Relaxed structures from a DFT study of these cases:
- bis(ethylcyclopentadienyl)ruthenium adsorbed on a full inhibitor layer of butylamine (bound by BuNH2 → C4H10N* + ½ H2; 6.1 per nm²) on bare Cu(111)
- the reaction Ru(EtCp)2 → C14H17Ru* + H* (by C-H scission; Ru(EtCp)2 = bis(ethylcyclopentadienyl)ruthenium) at a full inhibitor layer of butylamine (bound by BuNH2 → C4H10N* + ½ H2; 6.1 per nm²) on bare Cu(111)
- the reaction Ru(EtCp)2 → Ru(EtCp)* + EtCp* (Ru(EtCp)2 = bis(ethylcyclopentadienyl)ruthenium) at a full inhibitor layer of butylamine (bound by BuNH2 → C4H10N* + ½ H2; 6.1 per nm²) on bare Cu(111)
- the reaction [C4H10N]* + Ru(EtCp)2 → EtCp* + [C4H10N]Ru(EtCp) (Ru(EtCp)2 = bis(ethylcyclopentadienyl)ruthenium) at a full inhibitor layer of butylamine (bound by BuNH2 → C4H10N* + ½ H2; 6.1 per nm²) on bare Cu(111)
- bis(ethylcyclopentadienyl)ruthenium adsorbed on a full inhibitor layer of butylamine (bound by BuNH2 → C4H10N* + ½ H2; 6.1 per nm²), less one molecule per cell, on bare Cu(111)
- the reaction Ru(EtCp)2 → C14H17Ru* + H* (by C-H scission; Ru(EtCp)2 = bis(ethylcyclopentadienyl)ruthenium) at a full inhibitor layer of butylamine (bound by BuNH2 → C4H10N* + ½ H2; 6.1 per nm²), less one molecule per cell, on bare Cu(111)
- the reaction [C4H10N]* + Ru(EtCp)2 → EtCp* + [C4H10N]Ru(EtCp) (Ru(EtCp)2 = bis(ethylcyclopentadienyl)ruthenium) at a full inhibitor layer of butylamine (bound by BuNH2 → C4H10N* + ½ H2; 6.1 per nm²), less one molecule per cell, on bare Cu(111)
- the reaction Ru(EtCp)2 → Ru(EtCp)* + EtCp* (Ru(EtCp)2 = bis(ethylcyclopentadienyl)ruthenium) at a full inhibitor layer of butylamine (bound by BuNH2 → C4H10N* + ½ H2; 6.1 per nm²), less one molecule per cell, on bare Cu(111)

They can include metastable forms and reference structures, such as a clean host or a free molecule. Learned potentials proposed many of the starting structures, and made any amorphous part.

A slab (C46Cu108H98N8Ru), relaxed in r2SCAN+rVV10 with the first 54 atoms held:
261
Lattice="13.0813 0 0 -6.5407 11.3288 0 0 0 32.5" pbc="T T F"
Cu 2.907 0 6
Cu 7.267 0 6
Cu 11.628 0 6
Cu 0.727 1.259 6
Cu 5.087 1.259 6
Cu 9.448 1.259 6
Cu -1.454 2.518 6
Cu 2.907 2.518 6
Cu 7.267 2.518 6
Cu 0.727 3.776 6
Cu 5.087 3.776 6
Cu 9.448 3.776 6
Cu -1.454 5.035 6
Cu 2.907 5.035 6
Cu 7.267 5.035 6
Cu -3.634 6.294 6
Cu 0.727 6.294 6
Cu 5.087 6.294 6
Cu -1.454 7.553 6
Cu 2.907 7.553 6
Cu 7.267 7.553 6
Cu -3.634 8.811 6
Cu 0.727 8.811 6
Cu 5.087 8.811 6
Cu -5.814 10.07 6
Cu -1.453 10.07 6
Cu 2.907 10.07 6
Cu 1.454 0 8.056
Cu 5.814 0 8.056
Cu 10.174 0 8.056
Cu -0.727 1.259 8.056
Cu 3.634 1.259 8.056
Cu 7.994 1.259 8.056
Cu 1.454 2.518 8.056
Cu 5.814 2.518 8.056
Cu 10.174 2.518 8.056
Cu -0.727 3.776 8.056
Cu 3.634 3.776 8.056
Cu 7.994 3.776 8.056
Cu -2.907 5.035 8.056
Cu 1.454 5.035 8.056
Cu 5.814 5.035 8.056
Cu -0.727 6.294 8.056
Cu 3.634 6.294 8.056
Cu 7.994 6.294 8.056
Cu -2.907 7.553 8.056
Cu 1.454 7.553 8.056
Cu 5.814 7.553 8.056
Cu -5.087 8.811 8.056
Cu -0.727 8.811 8.056
Cu 3.634 8.811 8.056
Cu -2.907 10.07 8.056
Cu 1.454 10.07 8.056
Cu 5.814 10.07 8.056
Cu 4.325 0.02 10.126
Cu 8.699 0.01 10.139
Cu 13.048 0.019 10.121
Cu 2.165 1.235 10.075
Cu 6.53 1.233 10.079
Cu 10.89 1.238 10.079
Cu 0.032 2.511 10.122
Cu 4.393 2.501 10.122
Cu 8.754 2.498 10.118
Cu 2.155 3.792 10.121
Cu 6.514 3.792 10.125
Cu 10.881 3.799 10.12
Cu -0.004 5.026 10.097
Cu 4.348 5.008 10.076
Cu 8.708 5.01 10.074
Cu -2.154 6.279 10.117
Cu 2.2 6.265 10.107
Cu 6.576 6.273 10.125
Cu -0.034 7.554 10.106
Cu 4.362 7.561 10.079
Cu 8.69 7.573 10.121
Cu -2.198 8.788 10.075
Cu 2.177 8.804 10.052
Cu 6.524 8.788 10.08
Cu -4.335 10.055 10.123
Cu 0.008 10.075 10.077
Cu 4.382 10.055 10.143
Cu 2.898 2.506 11.994
Cu 7.26 2.488 11.995
Cu 11.628 2.515 12.002
Cu 5.08 6.279 11.994
Cu 9.443 6.281 11.992
Cu 7.244 10.047 11.996
Cu -1.46 10.057 11.992
Cu 0.767 6.362 12.065
Cu 2.909 7.569 12.103
Cu 0.742 8.82 12.101
Cu 2.87 10.002 12.066
Cu 2.907 0.009 12.248
Cu 11.629 0.004 12.243
Cu 0.722 1.287 12.228
Cu 5.086 1.266 12.247
Cu 9.453 1.264 12.234
Cu 0.748 3.812 12.244
Cu 5.097 3.781 12.249
Cu 9.477 3.788 12.221
Cu -1.429 5.074 12.232
Cu 2.915 5.082 12.241
Cu -1.419 7.583 12.237
Cu 7.275 7.552 12.247
Cu -3.636 8.825 12.242
Cu 7.276 5.039 12.251
Cu 5.069 8.814 12.262
Cu 0.741 11.312 12.253
N 1.746 0.562 13.772
N 6.138 0.568 13.782
N 10.498 0.572 13.785
N 3.945 4.335 13.777
N 8.352 4.328 13.771
N -0.33 4.475 13.783
N -2.577 8.118 13.77
N 6.144 8.093 13.786
H 3.425 3.55 14.155
H 7.92 3.499 14.164
H -0.804 3.704 14.241
H -3.003 7.284 14.159
H 5.628 7.312 14.177
H -5.295 11.096 14.155
H -0.827 11.068 14.183
H 3.486 11.106 14.213
H 12.07 1.616 14.744
H 1.251 5.558 14.694
H -0.308 6.372 14.743
H 3.275 1.559 14.841
H 6.278 2.414 14.799
H 10.503 2.441 14.79
H 5.479 5.338 14.83
C 0.173 5.385 14.83
H 8.486 6.159 14.819
H 7.677 9.124 14.81
H -2.467 9.953 14.816
C 2.19 1.384 14.91
C 6.644 1.38 14.898
H 7.745 1.423 14.876
C 10.986 1.452 14.861
H 1.701 2.372 14.881
C 4.4 5.141 14.922
C 8.861 5.127 14.897
H 9.962 5.181 14.864
H 3.893 6.121 14.933
C -2.088 8.923 14.901
C 6.601 8.917 14.916
H -0.987 8.98 14.886
H 6.082 9.889 14.917
C 1.872 0.706 16.233
H 5.094 0.79 16.249
C 6.192 0.814 16.234
C 10.719 0.866 16.236
H 4.619 3.439 16.196
C 4.129 4.422 16.233
C 8.429 4.534 16.228
C -0.085 4.822 16.217
H 6.89 7.261 16.245
C 6.348 8.217 16.243
H -3.632 8.279 16.236
C -2.535 8.329 16.226
H 0.794 0.492 16.267
H 9.641 0.67 16.333
H 8.751 3.484 16.262
H 0.401 3.84 16.297
H 3.051 4.223 16.305
H 7.331 4.516 16.261
H -1.163 4.636 16.322
H -2.181 7.289 16.276
H 5.281 7.964 16.303
H -4.165 11.059 16.255
H -0.019 11.097 16.299
H 4.673 11.217 16.3
H 1.968 9.371 16.463
H 2.769 7.91 17.041
H -0.071 6.711 17.243
H -0.823 1.926 17.304
H 10.705 2.731 17.311
H 1.466 5.872 17.276
C 2.566 8.957 17.28
H 3.522 9.486 17.304
C 6.705 1.575 17.448
H 3.336 1.746 17.413
C 11.181 1.746 17.39
H 1.753 2.482 17.438
H 6.45 2.636 17.353
H -3.018 5.286 17.402
C 8.968 5.265 17.45
H 5.656 5.404 17.39
C 0.383 5.718 17.356
H 8.65 6.313 17.419
H -0.949 9.148 17.42
H -5.283 9.302 17.408
H -2.402 10.121 17.411
C 2.267 1.514 17.461
H 7.801 1.533 17.465
C 4.588 5.172 17.476
H 4.081 6.142 17.53
C 6.738 9.031 17.469
C -2.044 9.086 17.451
H 6.189 9.981 17.459
H 0.905 8.52 18.588
C 1.844 9.082 18.623
C 10.868 1.131 18.748
H 4.85 3.425 18.733
C 0.039 5.143 18.726
C 1.952 0.803 18.771
C 6.151 1.023 18.753
H 5.062 1.116 18.795
H 8.864 3.593 18.83
C 4.336 4.388 18.756
C 8.527 4.632 18.763
H -1.039 4.98 18.82
H -2.086 7.421 18.839
H 7.017 7.358 18.824
C 6.461 8.299 18.774
H -3.575 8.365 18.812
C -2.485 8.436 18.756
H 1.578 10.128 18.801
H -4.063 11.175 18.838
H -0.158 11.29 18.848
H 11.352 0.157 18.86
H 0.881 0.595 18.856
H 9.791 0.973 18.864
H 0.526 4.175 18.877
H 3.269 4.184 18.889
H 7.437 4.63 18.853
H 5.399 8.059 18.874
H 0.351 5.806 19.537
H 2.6 6.373 19.544
H 2.245 1.406 19.633
H 6.565 1.537 19.623
H 11.204 1.77 19.568
H 4.686 4.935 19.633
H 8.931 5.172 19.623
H 6.744 8.9 19.641
H -2.145 9.005 19.623
C 2.669 8.599 19.773
C 2.971 7.233 20.081
C 3.368 9.409 20.723
H -0.554 10.192 20.688
H 3.343 10.488 20.761
H -0.806 7.454 21.109
C 3.849 7.204 21.208
C 4.092 8.553 21.609
H 4.255 6.321 21.679
Ru 1.958 8.121 21.789
C -0.5 10.315 21.772
H 4.241 0.205 21.851
C -0.182 7.735 21.945
H 0.175 11.156 21.954
H -2.583 9.81 22.127
C -1.893 10.634 22.319
H 4.715 8.869 22.431
C 0.081 9.077 22.37
H 0.521 5.761 22.743
C 0.519 6.839 22.81
H -1.861 10.795 23.399
C 0.942 8.998 23.511
C 1.214 7.622 23.781
H 1.324 9.843 24.066
H 1.838 7.241 24.576

A slab (C32Cu108H80N8), relaxed in r2SCAN+rVV10 with the first 54 atoms held:
228
Lattice="13.0813 0 0 -6.5407 11.3288 0 0 0 27.5" pbc="T T F"
Cu 2.907 0 6
Cu 7.267 0 6
Cu 11.628 0 6
Cu 0.727 1.259 6
Cu 5.087 1.259 6
Cu 9.448 1.259 6
Cu -1.454 2.518 6
Cu 2.907 2.518 6
Cu 7.267 2.518 6
Cu 0.727 3.776 6
Cu 5.087 3.776 6
Cu 9.448 3.776 6
Cu -1.454 5.035 6
Cu 2.907 5.035 6
Cu 7.267 5.035 6
Cu -3.634 6.294 6
Cu 0.727 6.294 6
Cu 5.087 6.294 6
Cu -1.454 7.553 6
Cu 2.907 7.553 6
Cu 7.267 7.553 6
Cu -3.634 8.811 6
Cu 0.727 8.811 6
Cu 5.087 8.811 6
Cu -5.814 10.07 6
Cu -1.453 10.07 6
Cu 2.907 10.07 6
Cu 1.454 0 8.055
Cu 5.814 0 8.055
Cu 10.174 0 8.055
Cu -0.727 1.259 8.055
Cu 3.634 1.259 8.055
Cu 7.994 1.259 8.055
Cu 1.454 2.518 8.055
Cu 5.814 2.518 8.055
Cu 10.174 2.518 8.055
Cu -0.727 3.776 8.055
Cu 3.634 3.776 8.055
Cu 7.994 3.776 8.055
Cu -2.907 5.035 8.055
Cu 1.454 5.035 8.055
Cu 5.814 5.035 8.055
Cu -0.727 6.294 8.055
Cu 3.634 6.294 8.055
Cu 7.994 6.294 8.055
Cu -2.907 7.553 8.055
Cu 1.454 7.553 8.055
Cu 5.814 7.553 8.055
Cu -5.087 8.811 8.055
Cu -0.727 8.811 8.055
Cu 3.634 8.811 8.055
Cu -2.907 10.07 8.055
Cu 1.454 10.07 8.055
Cu 5.814 10.07 8.055
Cu 4.328 0.019 10.123
Cu 8.698 0.009 10.142
Cu 13.047 0.023 10.124
Cu 2.164 1.237 10.077
Cu 6.532 1.232 10.081
Cu 10.889 1.237 10.081
Cu 0.03 2.51 10.125
Cu 4.393 2.502 10.12
Cu 8.756 2.499 10.123
Cu 2.153 3.792 10.121
Cu 6.516 3.791 10.12
Cu 10.879 3.798 10.124
Cu -0.005 5.026 10.1
Cu 4.347 5.009 10.078
Cu 8.709 5.01 10.077
Cu -2.154 6.279 10.12
Cu 2.198 6.262 10.112
Cu 6.573 6.275 10.123
Cu -0.036 7.552 10.112
Cu 4.359 7.564 10.082
Cu 8.69 7.573 10.12
Cu -2.197 8.787 10.078
Cu 2.174 8.801 10.055
Cu 6.522 8.791 10.081
Cu -4.336 10.057 10.121
Cu 0.01 10.074 10.082
Cu 4.38 10.055 10.143
Cu 2.899 2.511 11.996
Cu 7.265 2.491 11.997
Cu 11.622 2.509 12.007
Cu 5.077 6.286 11.996
Cu 9.445 6.285 11.995
Cu -1.456 10.058 11.996
Cu 7.245 10.055 11.998
Cu 0.763 6.358 12.075
Cu 2.905 7.564 12.109
Cu 0.738 8.815 12.108
Cu 2.865 9.997 12.065
Cu 2.917 0.017 12.232
Cu 11.629 0.004 12.242
Cu 0.725 1.286 12.241
Cu 5.094 1.275 12.237
Cu 9.45 1.262 12.238
Cu 0.746 3.81 12.241
Cu 5.108 3.791 12.235
Cu 9.47 3.788 12.239
Cu -1.436 5.071 12.234
Cu 7.277 5.053 12.233
Cu -1.423 7.58 12.249
Cu 7.278 7.566 12.236
Cu -3.633 8.835 12.236
Cu 2.913 5.073 12.251
Cu 5.066 8.811 12.264
Cu 0.738 11.31 12.263
N 10.474 0.525 13.782
N 1.787 0.578 13.772
N 6.132 0.584 13.786
N 3.976 4.34 13.775
N -0.357 4.431 13.777
N 8.328 4.352 13.772
N -2.589 8.131 13.775
N 6.163 8.118 13.786
H 3.514 3.528 14.169
H 7.858 3.545 14.169
H -0.823 3.643 14.213
H -3.047 7.316 14.168
H 5.698 7.314 14.192
H 3.462 11.044 14.18
H -5.217 11.096 14.169
H -0.872 11.108 14.191
H 1.215 5.477 14.746
H 3.368 1.511 14.834
H 12.042 1.499 14.823
H 7.708 1.563 14.809
H 1.837 2.404 14.847
H 10.502 2.369 14.828
H 3.981 6.174 14.841
H 8.368 6.189 14.83
H -0.336 6.307 14.776
H -2.512 9.961 14.839
H 6.215 9.97 14.815
C 2.274 1.394 14.897
C 6.621 1.411 14.901
C 10.95 1.364 14.895
H 6.151 2.408 14.868
C 4.431 5.171 14.903
C 8.798 5.177 14.898
C 0.132 5.314 14.854
H 5.524 5.304 14.856
H 9.894 5.288 14.852
C -2.1 8.941 14.904
H -1.003 9.031 14.862
C 6.637 8.956 14.9
H 7.733 9.057 14.858
C 1.915 0.758 16.23
C 6.318 0.758 16.24
C 10.611 0.759 16.248
C 4.06 4.536 16.233
C 8.413 4.556 16.231
C -0.163 4.718 16.22
C -2.5 8.322 16.233
C 6.238 8.359 16.24
H 0.824 0.636 16.273
H 5.238 0.563 16.292
H 9.523 0.616 16.309
H 4.513 3.536 16.281
H 8.825 3.539 16.271
H 0.304 3.726 16.281
H 2.973 4.379 16.252
H 7.321 4.443 16.261
H -1.247 4.547 16.299
H -2.116 7.293 16.265
H 6.627 7.333 16.291
H -3.594 8.239 16.265
H 5.143 8.274 16.273
H -4.205 11.072 16.257
H 0.267 11.104 16.269
H 4.516 11.085 16.308
H 1.382 5.735 17.321
H -0.16 6.564 17.323
C 2.388 1.536 17.449
C 11.083 1.601 17.427
H 3.477 1.657 17.403
H -0.915 1.753 17.355
H 7.819 1.762 17.41
H 1.975 2.551 17.415
H 6.268 2.564 17.405
H 10.638 2.601 17.359
C 8.878 5.34 17.45
H -3.113 5.45 17.416
H 5.559 5.523 17.418
C 0.3 5.572 17.392
H 4.009 6.333 17.412
H 8.475 6.358 17.403
H -5.266 9.245 17.403
H -0.916 9.161 17.419
H -2.382 10.113 17.417
H 6.33 10.164 17.408
C 6.74 1.577 17.452
C 4.478 5.343 17.454
C -2.008 9.084 17.456
C 6.725 9.143 17.451
C -0.043 4.935 18.734
H 0.914 0.774 18.849
C 2 0.871 18.763
C 6.387 0.901 18.77
C 10.738 0.977 18.773
H 4.597 3.675 18.838
H 0.425 3.951 18.83
H 3.039 4.498 18.841
H 7.383 4.586 18.833
C 4.118 4.655 18.764
C 8.47 4.686 18.763
H -1.122 4.791 18.833
H -2.043 7.415 18.844
H -3.525 8.368 18.835
C -2.435 8.433 18.765
C 6.329 8.494 18.77
H -4.117 11.193 18.835
H 5.308 0.74 18.853
H 9.658 0.845 18.878
H 8.895 3.682 18.851
H 6.746 7.486 18.853
H 5.243 8.406 18.853
H 0.329 11.252 18.851
H 4.659 11.32 18.878
H 2.354 1.445 19.622
H 6.702 1.502 19.626
H 11.082 1.597 19.603
H 4.431 5.246 19.627
H 8.808 5.269 19.622
H 0.292 5.547 19.573
H -2.078 8.997 19.628
H 6.684 9.074 19.625

A slab (C46Cu108H98N8Ru), relaxed in r2SCAN+rVV10 with the first 54 atoms held:
261
Lattice="13.0813 0 0 -6.5407 11.3288 0 0 0 32.5" pbc="T T F"
Cu 2.907 0 6
Cu 7.267 0 6
Cu 11.628 0 6
Cu 0.727 1.259 6
Cu 5.087 1.259 6
Cu 9.448 1.259 6
Cu -1.454 2.518 6
Cu 2.907 2.518 6
Cu 7.267 2.518 6
Cu 0.727 3.776 6
Cu 5.087 3.776 6
Cu 9.448 3.776 6
Cu -1.454 5.035 6
Cu 2.907 5.035 6
Cu 7.267 5.035 6
Cu -3.634 6.294 6
Cu 0.727 6.294 6
Cu 5.087 6.294 6
Cu -1.454 7.553 6
Cu 2.907 7.553 6
Cu 7.267 7.553 6
Cu -3.634 8.811 6
Cu 0.727 8.811 6
Cu 5.087 8.811 6
Cu -5.814 10.07 6
Cu -1.453 10.07 6
Cu 2.907 10.07 6
Cu 1.454 0 8.056
Cu 5.814 0 8.056
Cu 10.174 0 8.056
Cu -0.727 1.259 8.056
Cu 3.634 1.259 8.056
Cu 7.994 1.259 8.056
Cu 1.454 2.518 8.056
Cu 5.814 2.518 8.056
Cu 10.174 2.518 8.056
Cu -0.727 3.776 8.056
Cu 3.634 3.776 8.056
Cu 7.994 3.776 8.056
Cu -2.907 5.035 8.056
Cu 1.454 5.035 8.056
Cu 5.814 5.035 8.056
Cu -0.727 6.294 8.056
Cu 3.634 6.294 8.056
Cu 7.994 6.294 8.056
Cu -2.907 7.553 8.056
Cu 1.454 7.553 8.056
Cu 5.814 7.553 8.056
Cu -5.087 8.811 8.056
Cu -0.727 8.811 8.056
Cu 3.634 8.811 8.056
Cu -2.907 10.07 8.056
Cu 1.454 10.07 8.056
Cu 5.814 10.07 8.056
Cu 4.324 0.022 10.113
Cu 13.038 0.019 10.113
Cu 2.162 1.24 10.073
Cu 6.538 1.227 10.075
Cu 10.883 1.231 10.075
Cu 0.032 2.512 10.11
Cu 4.397 2.498 10.11
Cu 8.757 2.483 10.115
Cu 2.163 3.801 10.107
Cu 6.522 3.788 10.112
Cu 10.88 3.798 10.113
Cu -0.003 5.033 10.091
Cu 4.353 5.012 10.07
Cu 8.711 5.006 10.069
Cu -2.145 6.285 10.123
Cu 2.202 6.285 10.143
Cu 6.578 6.276 10.12
Cu -0.026 7.555 10.085
Cu 4.345 7.568 10.098
Cu 8.687 7.57 10.111
Cu -2.192 8.781 10.078
Cu 2.171 8.806 10.095
Cu 6.517 8.795 10.078
Cu -4.34 10.065 10.103
Cu 0.013 10.065 10.093
Cu 4.343 10.052 10.195
Cu 2.17 11.3 10.218
Cu 2.907 2.523 11.984
Cu 7.268 2.486 11.991
Cu 11.629 2.511 11.985
Cu 5.099 6.283 11.993
Cu 9.451 6.282 11.985
Cu -1.49 10.08 11.991
Cu 7.253 10.073 11.991
Cu 0.739 6.351 12.08
Cu 0.681 8.817 12.146
Cu 2.9 0.038 12.233
Cu 11.634 0.009 12.227
Cu 0.727 1.307 12.215
Cu 5.08 1.28 12.232
Cu 0.776 3.831 12.199
Cu 5.112 3.778 12.201
Cu 9.479 3.774 12.211
Cu -1.443 5.048 12.233
Cu 7.291 5.043 12.223
Cu 2.937 5.093 12.245
Cu 2.924 7.567 12.184
Cu 7.289 7.553 12.246
Cu 5.132 8.813 12.227
Cu -3.651 8.863 12.174
Cu 9.455 1.257 12.253
Cu -1.478 7.563 12.319
Cu 2.814 9.939 12.31
Cu 0.703 11.327 12.252
H 0.06 7.555 13.072
N 8.357 4.319 13.747
N -0.292 4.456 13.748
N 1.777 0.64 13.768
N 6.094 0.564 13.785
N 10.579 0.655 13.781
N 4.012 4.347 13.75
N 6.189 8.136 13.796
N -2.745 8.17 13.764
H 7.88 3.518 14.146
H -0.714 3.617 14.132
H 3.484 3.579 14.148
H -3.325 7.435 14.155
H 5.681 7.367 14.22
H 2.997 7.779 14.218
C 2.693 8.845 14.179
H -0.922 11.094 14.191
H -5.251 11.181 14.181
H 3.576 11.212 14.251
H 3.597 9.352 14.548
H -0.831 1.552 14.734
H 10.788 2.557 14.685
H 5.712 5.147 14.733
H 9.899 5.395 14.717
H 7.721 9.236 14.743
C 11.152 1.526 14.821
H 3.332 1.652 14.78
H 6.271 2.427 14.765
H 1.768 2.488 14.818
H -1.19 9.173 14.771
C 6.604 1.384 14.893
H 7.707 1.399 14.885
C 2.246 1.495 14.871
C 4.621 5.077 14.871
C 8.839 5.139 14.87
C 0.194 5.243 14.899
H 1.292 5.328 14.873
H 4.241 6.111 14.915
H 8.281 6.088 14.918
H -0.2 6.266 14.85
C -2.268 8.995 14.88
C 6.652 9.011 14.885
H -2.759 9.982 14.871
H 6.114 9.974 14.864
H 0.785 8.255 15.047
C 1.561 9 15.24
H 1.094 9.984 15.152
H 4.573 3.336 16.112
C 1.942 0.859 16.217
H 5.024 0.859 16.242
C 6.123 0.869 16.24
C 10.762 1.035 16.204
H 0.085 3.537 16.162
H 9.26 3.476 16.156
C 4.319 4.4 16.195
C 8.67 4.4 16.187
H -1.356 4.535 16.162
C -0.259 4.578 16.183
H -2.071 7.322 16.198
C -2.546 8.312 16.204
H 0.869 0.631 16.258
H 9.666 1.046 16.254
H 7.624 4.084 16.258
H 7.005 7.419 16.277
H -3.628 8.129 16.264
C 6.453 8.368 16.252
H -4.083 11.221 16.263
H 4.524 11.314 16.299
H 3.234 4.437 16.37
H 5.392 8.118 16.361
H -0.108 11.152 16.36
C 2.166 8.829 16.61
H 2.584 6.646 16.692
C 2.747 7.628 17.109
H -5.167 9.607 17.206
H -0.664 1.891 17.261
H 10.986 2.882 17.253
H 6.118 4.779 17.306
H 5.011 6.11 17.266
H -2.348 10.146 17.321
H 2.359 10.919 17.341
C 2.33 1.694 17.43
C 6.63 1.677 17.424
H 7.724 1.749 17.376
H 3.402 1.907 17.396
C 11.329 1.851 17.353
H 1.831 2.669 17.381
H 6.262 2.702 17.351
C 5.055 5.027 17.369
C 9.037 5.22 17.415
H -2.986 5.496 17.363
H 8.486 6.166 17.391
C -2.1 9.084 17.44
C 6.898 9.256 17.409
C 2.648 9.887 17.44
H 6.273 10.157 17.431
C 0.199 5.231 17.476
H 1.292 5.225 17.522
H -0.085 6.29 17.485
H -1.01 9.03 17.544
C 3.677 7.954 18.142
C 3.633 9.37 18.336
H -3.866 8.697 18.597
C 1.99 1.005 18.745
C 10.972 1.338 18.741
H -0.008 3.486 18.748
H -1.44 4.509 18.713
C -0.348 4.523 18.71
C 8.756 4.501 18.728
C 4.504 4.603 18.723
H 4.283 7.258 18.694
C -2.796 8.542 18.68
H 2.506 0.044 18.828
H 0.918 0.807 18.821
H 5.133 0.953 18.819
C 6.22 1.068 18.754
H 9.9 1.145 18.843
H 9.291 3.55 18.783
H 7.69 4.28 18.837
H 3.454 4.898 18.825
H -2.641 7.465 18.779
H 7.4 7.629 18.766
C 6.869 8.585 18.778
H 6.666 0.077 18.858
H 4.555 3.519 18.851
Ru 1.803 8.506 18.943
H 11.499 0.41 18.962
H 5.857 8.386 19.113
H 4.21 9.926 19.056
H 11.253 2.063 19.509
H 5.06 5.059 19.546
H 7.343 9.216 19.534
H 2.279 1.616 19.603
H 6.542 1.683 19.598
H -0.026 5.005 19.631
H 9.059 5.105 19.586
H -0.781 7.177 19.589
H -2.466 9.016 19.603
C 0.046 7.702 20.031
H -0.63 9.836 20.018
C 0.126 9.108 20.258
H 1.506 6.062 20.501
C 1.249 7.109 20.513
H 8.03 0.193 20.729
C 1.38 9.403 20.877
C 2.069 8.156 21.036
H 2.947 10.761 21.336
C 1.854 10.727 21.383
H 3.051 8.037 21.473
C 1.391 10.984 22.819
H 0.301 10.977 22.881
H 8.287 0.623 23.178
H 1.767 10.212 23.492
